Relaxed crystal structures

MgAs2O6 (P42/mnm), relaxed in r2SCAN:
{"group": "P4_2/mnm", "cell": {"a": 4.434, "c": 8.586}, "sites": [["Mg", "2a", 0, 0, 0], ["As", "4e", 0, 0, 0.3315], ["O", "4f", 0.3177, 0.3177, 0], ["O", "8j", 0.2976, 0.2976, 0.3223]]}

CaWO4 (P2/c), relaxed in r2SCAN:
{"group": "P2/c", "cell": {"a": 5.161, "b": 5.714, "c": 5.189, "beta": 94.27}, "sites": [["Ca", "2f", 0.5, 0.7208, 0.25], ["W", "2e", 0, 0.1844, 0.25], ["O", "4g", 0.2099, 0.9169, 0.4835], ["O", "4g", 0.2353, 0.3842, 0.3879]]}
